Relaxed structures from a DFT study of the etch step HCl(g) → Cl (on 1 Al) + H (on 1 O) (HCl splitting its H-Cl bond, starting over Al and O) on bare α-Al2O3(1-102)

They can include metastable forms and reference structures, such as a clean host or a free molecule. Learned potentials proposed many of the starting structures, and made any amorphous part.

A slab (60 Al and 90 O atoms), relaxed in r2SCAN+rVV10 with the first 50 atoms held:
150
Lattice="10.7983 0 0 0.6738 11.2722 0 0 0 25" pbc="T T F"
O 1.942 0.214 6
O 6.597 0.615 6
O 8.556 2.468 6
O 2.412 2.869 6
O 4.371 4.723 6
O 9.026 5.123 6
O 10.985 6.977 6
O 4.841 7.378 6
O 6.8 9.231 6
O 0.657 9.632 6
Al 8.32 0.701 6.405
Al 1.066 1.7 6.405
Al 4.136 2.955 6.405
Al 7.68 3.955 6.405
Al 10.75 5.21 6.405
Al 3.495 6.209 6.405
Al 6.565 7.464 6.405
Al 10.109 8.464 6.405
Al 2.38 9.719 6.405
Al 5.924 10.718 6.405
O 10.227 0.906 6.92
O 4.373 1.151 6.92
O 6.042 3.16 6.92
O 10.987 3.405 6.92
O 1.858 5.415 6.92
O 6.802 5.66 6.92
O 8.472 7.669 6.92
O 2.617 7.914 6.92
O 4.287 9.924 6.92
O 9.231 10.169 6.92
Al 2.884 0.315 7.686
Al 6.163 1.457 7.686
Al 9.498 2.569 7.686
Al 1.979 3.712 7.686
Al 5.314 4.824 7.686
Al 8.592 5.966 7.686
Al 1.129 7.078 7.686
Al 4.408 8.221 7.686
Al 7.743 9.333 7.686
Al 11.021 10.475 7.686
O 7.975 1.323 8.135
O 1.775 1.754 8.135
O 3.791 3.577 8.135
O 8.389 4.008 8.135
O 10.404 5.831 8.135
O 4.204 6.263 8.135
O 6.22 8.086 8.135
O 10.818 8.517 8.135
O 2.035 10.34 8.135
O 6.633 10.772 8.135
O 5.486 1.725 9.412
O 10.094 2.152 9.412
O 1.302 3.979 9.412
O 5.909 4.406 9.412
O 7.915 6.234 9.412
O 1.725 6.66 9.412
O 3.731 8.488 9.412
O 8.339 8.915 9.412
O 10.345 10.743 9.412
O 4.154 11.169 9.412
Al 8.593 0.927 9.804
Al 1.105 2.052 9.804
Al 4.408 3.181 9.804
Al 7.719 4.306 9.804
Al 11.022 5.435 9.804
Al 3.534 6.561 9.804
Al 6.837 7.69 9.804
Al 10.148 8.815 9.804
Al 2.653 9.944 9.804
Al 5.963 11.07 9.804
O 7.096 0.095 10.498
O 1.234 0.345 10.498
O 2.911 2.35 10.498
O 7.848 2.599 10.498
O 9.525 4.604 10.498
O 3.663 4.854 10.498
O 5.341 6.859 10.498
O 10.277 7.108 10.498
O 1.156 9.113 10.498
O 6.092 9.363 10.498
Al 3.04 0.643 11.191
Al 6.351 1.768 11.191
Al 9.654 2.897 11.191
Al 2.167 4.022 11.192
Al 5.469 5.152 11.191
Al 8.78 6.277 11.191
Al 1.284 7.406 11.191
Al 4.596 8.531 11.191
Al 7.899 9.661 11.191
Al 11.209 10.786 11.191
O 4.85 0.543 11.583
O 9.457 0.97 11.583
O 0.665 2.798 11.583
O 5.273 3.224 11.583
O 7.279 5.052 11.583
O 1.088 5.479 11.583
O 3.094 7.307 11.583
O 7.702 7.733 11.583
O 9.708 9.561 11.583
O 3.517 9.988 11.583
O 2.37 0.941 12.861
O 6.969 1.372 12.861
O 8.984 3.196 12.861
O 2.785 3.627 12.861
O 4.8 5.45 12.861
O 9.398 5.882 12.86
O 0.615 7.705 12.861
O 5.213 8.136 12.86
O 7.229 9.959 12.86
O 1.028 10.39 12.86
Al 5.445 0.125 13.309
Al 8.781 1.237 13.309
Al 1.26 2.379 13.309
Al 4.597 3.491 13.309
Al 7.873 4.634 13.309
Al 0.412 5.745 13.309
Al 3.689 6.888 13.309
Al 7.025 8 13.309
Al 10.303 9.143 13.309
Al 2.84 10.254 13.309
O 10.57 1.543 14.074
O 4.717 1.789 14.075
O 6.386 3.798 14.074
O 0.532 4.043 14.075
O 2.201 6.052 14.074
O 7.146 6.298 14.075
O 8.815 8.307 14.074
O 2.961 8.552 14.075
O 4.63 10.561 14.074
O 9.575 10.806 14.075
Al 3.08 0.994 14.589
Al 6.623 1.994 14.589
Al 9.693 3.249 14.59
Al 2.439 4.248 14.59
Al 5.508 5.504 14.59
Al 9.052 6.503 14.589
Al 1.324 7.758 14.59
Al 4.868 8.757 14.589
Al 7.938 10.012 14.59
Al 0.683 11.012 14.59
O 6.388 0.226 14.994
O 8.346 2.081 14.995
O 2.204 2.481 14.994
O 4.162 4.335 14.995
O 8.817 4.736 14.994
O 10.775 6.589 14.995
O 4.633 6.99 14.994
O 6.591 8.843 14.994
O 11.246 9.244 14.994
O 2.406 11.098 14.994

A slab (60 Al, 1 Cl, 1 H and 90 O atoms), relaxed in r2SCAN+rVV10 with the first 50 atoms held:
152
Lattice="10.7983 0 0 0.6738 11.2722 0 0 0 25" pbc="T T F"
O 1.942 0.214 6
O 6.597 0.615 6
O 8.556 2.468 6
O 2.412 2.869 6
O 4.371 4.723 6
O 9.026 5.123 6
O 10.985 6.977 6
O 4.841 7.378 6
O 6.8 9.231 6
O 0.657 9.632 6
Al 8.32 0.701 6.405
Al 1.066 1.7 6.405
Al 4.136 2.955 6.405
Al 7.68 3.955 6.405
Al 10.75 5.21 6.405
Al 3.495 6.209 6.405
Al 6.565 7.464 6.405
Al 10.109 8.464 6.405
Al 2.38 9.719 6.405
Al 5.924 10.718 6.405
O 10.227 0.906 6.92
O 4.373 1.151 6.92
O 6.042 3.16 6.92
O 10.987 3.405 6.92
O 1.858 5.415 6.92
O 6.802 5.66 6.92
O 8.472 7.669 6.92
O 2.617 7.914 6.92
O 4.287 9.924 6.92
O 9.231 10.169 6.92
Al 2.884 0.315 7.686
Al 6.163 1.457 7.686
Al 9.498 2.569 7.686
Al 1.979 3.712 7.686
Al 5.314 4.824 7.686
Al 8.592 5.966 7.686
Al 1.129 7.078 7.686
Al 4.408 8.221 7.686
Al 7.743 9.333 7.686
Al 11.021 10.475 7.686
O 7.975 1.323 8.135
O 1.775 1.754 8.135
O 3.791 3.577 8.135
O 8.389 4.008 8.135
O 10.404 5.831 8.135
O 4.204 6.263 8.135
O 6.22 8.086 8.135
O 10.818 8.517 8.135
O 2.035 10.34 8.135
O 6.633 10.772 8.135
O 5.487 1.725 9.411
O 10.095 2.151 9.412
O 1.302 3.978 9.413
O 5.91 4.407 9.411
O 7.916 6.234 9.412
O 1.725 6.66 9.412
O 3.731 8.488 9.413
O 8.338 8.915 9.412
O 10.345 10.743 9.412
O 4.152 11.169 9.412
Al 8.593 0.927 9.804
Al 1.107 2.051 9.805
Al 4.408 3.181 9.804
Al 7.719 4.306 9.804
Al 11.023 5.435 9.804
Al 3.534 6.561 9.804
Al 6.836 7.69 9.804
Al 10.147 8.816 9.804
Al 2.654 9.947 9.805
Al 5.96 11.07 9.803
O 7.096 0.096 10.496
O 1.235 0.346 10.502
O 2.912 2.349 10.5
O 7.849 2.599 10.497
O 9.526 4.604 10.498
O 3.662 4.853 10.499
O 5.34 6.859 10.498
O 10.277 7.109 10.498
O 1.156 9.114 10.497
O 6.092 9.363 10.498
Al 3.039 0.643 11.202
Al 6.352 1.767 11.188
Al 9.657 2.897 11.191
Al 2.165 4.02 11.194
Al 5.469 5.152 11.19
Al 8.78 6.277 11.19
Al 1.284 7.407 11.19
Al 4.594 8.533 11.192
Al 7.897 9.662 11.19
Al 11.21 10.785 11.191
O 4.851 0.543 11.577
O 9.458 0.97 11.582
O 0.668 2.794 11.588
O 5.275 3.225 11.579
O 7.278 5.054 11.582
O 1.088 5.478 11.583
O 3.093 7.307 11.583
O 7.701 7.734 11.583
O 9.706 9.561 11.583
O 3.517 9.989 11.584
O 2.382 0.936 12.881
O 6.973 1.369 12.857
O 8.983 3.196 12.859
O 2.785 3.624 12.863
O 4.797 5.449 12.86
O 9.397 5.882 12.86
O 0.613 7.704 12.859
O 5.213 8.132 12.86
O 7.225 9.96 12.86
O 1.027 10.39 12.86
Al 5.435 0.128 13.302
Al 8.781 1.237 13.306
Al 1.271 2.366 13.318
Al 4.596 3.487 13.303
Al 7.873 4.636 13.306
Al 0.411 5.744 13.308
Al 3.688 6.889 13.307
Al 7.024 7.999 13.308
Al 10.3 9.141 13.306
Al 2.845 10.27 13.316
O 4.726 1.791 14.05
O 10.568 1.543 14.075
O 6.386 3.802 14.071
O 0.532 4.044 14.074
O 2.201 6.053 14.073
O 7.145 6.298 14.074
O 8.812 8.307 14.072
O 2.96 8.554 14.076
O 4.631 10.553 14.069
O 9.571 10.807 14.074
Al 6.62 1.998 14.577
Al 9.693 3.25 14.583
Al 2.438 4.249 14.585
Al 5.507 5.502 14.586
Al 9.052 6.504 14.587
Al 1.323 7.76 14.585
Al 4.866 8.757 14.586
Al 7.934 10.014 14.585
Al 0.677 11.009 14.583
Al 3.105 0.986 14.66
O 6.382 0.229 15.001
O 8.343 2.082 14.993
O 2.197 2.485 15.006
O 4.161 4.332 14.997
O 8.817 4.736 14.994
O 10.775 6.59 14.995
O 4.632 6.989 14.995
O 6.589 8.845 14.998
O 11.239 9.242 14.994
O 2.392 11.097 15.003
Cl 4.096 0.752 16.993
H 3.001 1.226 17.48

A slab (60 Al, 1 Cl, 1 H and 90 O atoms), relaxed in r2SCAN+rVV10 with the first 50 atoms held:
152
Lattice="10.7983 0 0 0.6738 11.2722 0 0 0 25" pbc="T T F"
O 1.942 0.214 6
O 6.597 0.615 6
O 8.556 2.468 6
O 2.412 2.869 6
O 4.371 4.723 6
O 9.026 5.123 6
O 10.985 6.977 6
O 4.841 7.378 6
O 6.8 9.231 6
O 0.657 9.632 6
Al 8.32 0.701 6.405
Al 1.066 1.7 6.405
Al 4.136 2.955 6.405
Al 7.68 3.955 6.405
Al 10.75 5.21 6.405
Al 3.495 6.209 6.405
Al 6.565 7.464 6.405
Al 10.109 8.464 6.405
Al 2.38 9.719 6.405
Al 5.924 10.718 6.405
O 10.227 0.906 6.92
O 4.373 1.151 6.92
O 6.042 3.16 6.92
O 10.987 3.405 6.92
O 1.858 5.415 6.92
O 6.802 5.66 6.92
O 8.472 7.669 6.92
O 2.617 7.914 6.92
O 4.287 9.924 6.92
O 9.231 10.169 6.92
Al 2.884 0.315 7.686
Al 6.163 1.457 7.686
Al 9.498 2.569 7.686
Al 1.979 3.712 7.686
Al 5.314 4.824 7.686
Al 8.592 5.966 7.686
Al 1.129 7.078 7.686
Al 4.408 8.221 7.686
Al 7.743 9.333 7.686
Al 11.021 10.475 7.686
O 7.975 1.323 8.135
O 1.775 1.754 8.135
O 3.791 3.577 8.135
O 8.389 4.008 8.135
O 10.404 5.831 8.135
O 4.204 6.263 8.135
O 6.22 8.086 8.135
O 10.818 8.517 8.135
O 2.035 10.34 8.135
O 6.633 10.772 8.135
O 5.49 1.727 9.409
O 10.093 2.151 9.414
O 1.301 3.977 9.413
O 5.911 4.405 9.414
O 7.917 6.236 9.413
O 1.726 6.659 9.412
O 3.732 8.488 9.411
O 8.337 8.917 9.414
O 10.343 10.743 9.412
O 4.15 11.169 9.407
Al 8.596 0.928 9.804
Al 1.106 2.053 9.805
Al 4.407 3.18 9.804
Al 7.72 4.305 9.806
Al 11.025 5.434 9.804
Al 3.536 6.558 9.805
Al 6.835 7.691 9.803
Al 10.148 8.817 9.804
Al 2.655 9.946 9.806
Al 5.954 11.072 9.795
O 7.095 0.1 10.502
O 1.23 0.345 10.494
O 2.912 2.349 10.496
O 7.848 2.598 10.507
O 9.528 4.602 10.498
O 3.664 4.849 10.5
O 5.342 6.859 10.497
O 10.278 7.11 10.497
O 1.154 9.114 10.497
O 6.092 9.368 10.502
Al 3.021 0.646 11.202
Al 6.357 1.766 11.189
Al 9.668 2.895 11.197
Al 2.163 4.014 11.201
Al 5.468 5.152 11.193
Al 8.784 6.28 11.186
Al 1.289 7.406 11.188
Al 4.589 8.534 11.193
Al 7.895 9.665 11.192
Al 11.213 10.787 11.193
O 4.842 0.552 11.553
O 9.454 0.967 11.585
O 0.674 2.786 11.593
O 5.28 3.218 11.588
O 7.281 5.057 11.58
O 1.091 5.476 11.582
O 3.096 7.307 11.581
O 7.699 7.739 11.584
O 9.703 9.561 11.583
O 3.52 9.991 11.582
O 2.398 0.918 12.879
O 6.956 1.326 12.896
O 8.978 3.187 12.859
O 2.79 3.618 12.863
O 4.798 5.456 12.856
O 9.4 5.881 12.856
O 0.624 7.699 12.856
O 5.215 8.134 12.86
O 7.216 9.987 12.872
O 1.02 10.393 12.863
Al 5.375 0.135 13.238
Al 8.791 1.236 13.311
Al 1.314 2.326 13.336
Al 4.581 3.477 13.308
Al 7.89 4.645 13.299
Al 0.421 5.74 13.311
Al 3.687 6.895 13.309
Al 7.007 7.974 13.297
Al 10.33 9.137 13.29
Al 2.868 10.323 13.334
O 8.82 8.301 14.049
O 10.563 1.537 14.084
O 4.78 1.771 14.083
O 6.394 3.825 14.052
O 0.535 4.043 14.072
O 2.206 6.053 14.077
O 7.151 6.3 14.076
O 2.966 8.565 14.077
O 4.662 10.543 14.077
O 9.553 10.807 14.081
Al 7.984 9.935 14.548
Al 6.617 2.075 14.556
Al 9.708 3.246 14.584
Al 2.434 4.242 14.597
Al 5.504 5.501 14.582
Al 9.06 6.496 14.59
Al 1.334 7.763 14.59
Al 4.862 8.758 14.6
Al 0.679 11.003 14.597
Al 3.127 0.97 14.942
O 8.328 2.083 14.987
O 2.195 2.489 15.001
O 4.168 4.324 14.981
O 8.822 4.73 14.986
O 10.779 6.593 14.99
O 4.64 6.99 14.992
O 6.603 8.85 14.997
O 11.226 9.237 14.985
O 2.383 11.086 15.002
O 6.448 0.198 15.127
H 5.753 0.092 15.825
Cl 4.11 0.648 16.918

A slab (60 Al, 1 Cl, 1 H and 90 O atoms), relaxed in r2SCAN+rVV10 with the first 50 atoms held:
152
Lattice="10.7983 0 0 0.6738 11.2722 0 0 0 25" pbc="T T F"
O 1.942 0.214 6
O 6.597 0.615 6
O 8.556 2.468 6
O 2.412 2.869 6
O 4.371 4.723 6
O 9.026 5.123 6
O 10.985 6.977 6
O 4.841 7.378 6
O 6.8 9.231 6
O 0.657 9.632 6
Al 8.32 0.701 6.405
Al 1.066 1.7 6.405
Al 4.136 2.955 6.405
Al 7.68 3.955 6.405
Al 10.75 5.21 6.405
Al 3.495 6.209 6.405
Al 6.565 7.464 6.405
Al 10.109 8.464 6.405
Al 2.38 9.719 6.405
Al 5.924 10.718 6.405
O 10.227 0.906 6.92
O 4.373 1.151 6.92
O 6.042 3.16 6.92
O 10.987 3.405 6.92
O 1.858 5.415 6.92
O 6.802 5.66 6.92
O 8.472 7.669 6.92
O 2.617 7.914 6.92
O 4.287 9.924 6.92
O 9.231 10.169 6.92
Al 2.884 0.315 7.686
Al 6.163 1.457 7.686
Al 9.498 2.569 7.686
Al 1.979 3.712 7.686
Al 5.314 4.824 7.686
Al 8.592 5.966 7.686
Al 1.129 7.078 7.686
Al 4.408 8.221 7.686
Al 7.743 9.333 7.686
Al 11.021 10.475 7.686
O 7.975 1.323 8.135
O 1.775 1.754 8.135
O 3.791 3.577 8.135
O 8.389 4.008 8.135
O 10.404 5.831 8.135
O 4.204 6.263 8.135
O 6.22 8.086 8.135
O 10.818 8.517 8.135
O 2.035 10.34 8.135
O 6.633 10.772 8.135
O 5.484 1.726 9.412
O 10.098 2.151 9.413
O 1.303 3.977 9.415
O 5.909 4.408 9.41
O 7.916 6.233 9.411
O 1.724 6.661 9.412
O 3.729 8.485 9.411
O 8.339 8.915 9.411
O 10.346 10.744 9.413
O 4.15 11.171 9.41
Al 8.591 0.928 9.805
Al 1.11 2.051 9.807
Al 4.406 3.182 9.806
Al 7.718 4.304 9.804
Al 11.023 5.434 9.803
Al 3.533 6.558 9.803
Al 6.838 7.689 9.802
Al 10.148 8.817 9.802
Al 2.659 9.95 9.802
Al 5.954 11.072 9.803
O 7.092 0.096 10.495
O 1.239 0.347 10.509
O 2.912 2.346 10.51
O 7.85 2.599 10.494
O 9.529 4.604 10.496
O 3.659 4.854 10.498
O 5.339 6.858 10.497
O 10.277 7.111 10.497
O 1.158 9.117 10.5
O 6.089 9.362 10.492
Al 3.033 0.651 11.225
Al 6.348 1.771 11.188
Al 9.667 2.898 11.189
Al 2.163 4.02 11.201
Al 5.469 5.151 11.191
Al 8.78 6.275 11.189
Al 1.285 7.406 11.187
Al 4.598 8.526 11.186
Al 7.89 9.663 11.186
Al 11.213 10.786 11.191
O 4.842 0.544 11.585
O 9.458 0.968 11.579
O 0.676 2.787 11.594
O 5.272 3.23 11.577
O 7.28 5.051 11.58
O 1.087 5.48 11.583
O 3.091 7.312 11.588
O 7.698 7.732 11.579
O 9.707 9.561 11.578
O 3.524 9.985 11.569
O 6.966 1.387 12.846
O 7.211 9.954 12.849
O 2.367 0.886 12.939
O 8.989 3.196 12.854
O 2.788 3.621 12.861
O 4.8 5.455 12.858
O 9.397 5.884 12.857
O 0.614 7.71 12.855
O 5.199 8.139 12.863
O 1.047 10.396 12.87
Al 5.421 0.128 13.314
Al 8.754 1.263 13.284
Al 1.304 2.346 13.333
Al 4.598 3.496 13.306
Al 7.871 4.631 13.308
Al 0.407 5.738 13.309
Al 3.693 6.893 13.312
Al 7.013 7.997 13.302
Al 10.282 9.111 13.285
Al 2.885 10.283 13.271
O 9.556 10.807 14.037
O 10.574 1.531 14.072
O 4.743 1.807 14.059
O 6.388 3.807 14.074
O 0.53 4.046 14.072
O 2.197 6.065 14.071
O 7.144 6.299 14.072
O 8.81 8.306 14.063
O 2.944 8.593 14.109
O 4.597 10.548 14.087
Al 11.354 11.012 14.53
Al 6.614 1.994 14.595
Al 9.7 3.25 14.586
Al 2.432 4.251 14.593
Al 5.506 5.502 14.593
Al 9.043 6.5 14.588
Al 1.314 7.76 14.582
Al 4.873 8.763 14.608
Al 7.921 10.006 14.576
Al 3.238 1.059 14.895
O 6.398 0.221 14.957
O 8.348 2.078 14.978
O 2.186 2.493 14.99
O 4.156 4.34 14.986
O 8.818 4.733 14.987
O 10.768 6.598 14.988
O 4.625 6.994 14.991
O 6.596 8.832 14.986
O 11.23 9.255 14.996
O 2.298 11.115 15.112
H 2.495 10.594 15.902
Cl 3.831 0.561 16.942
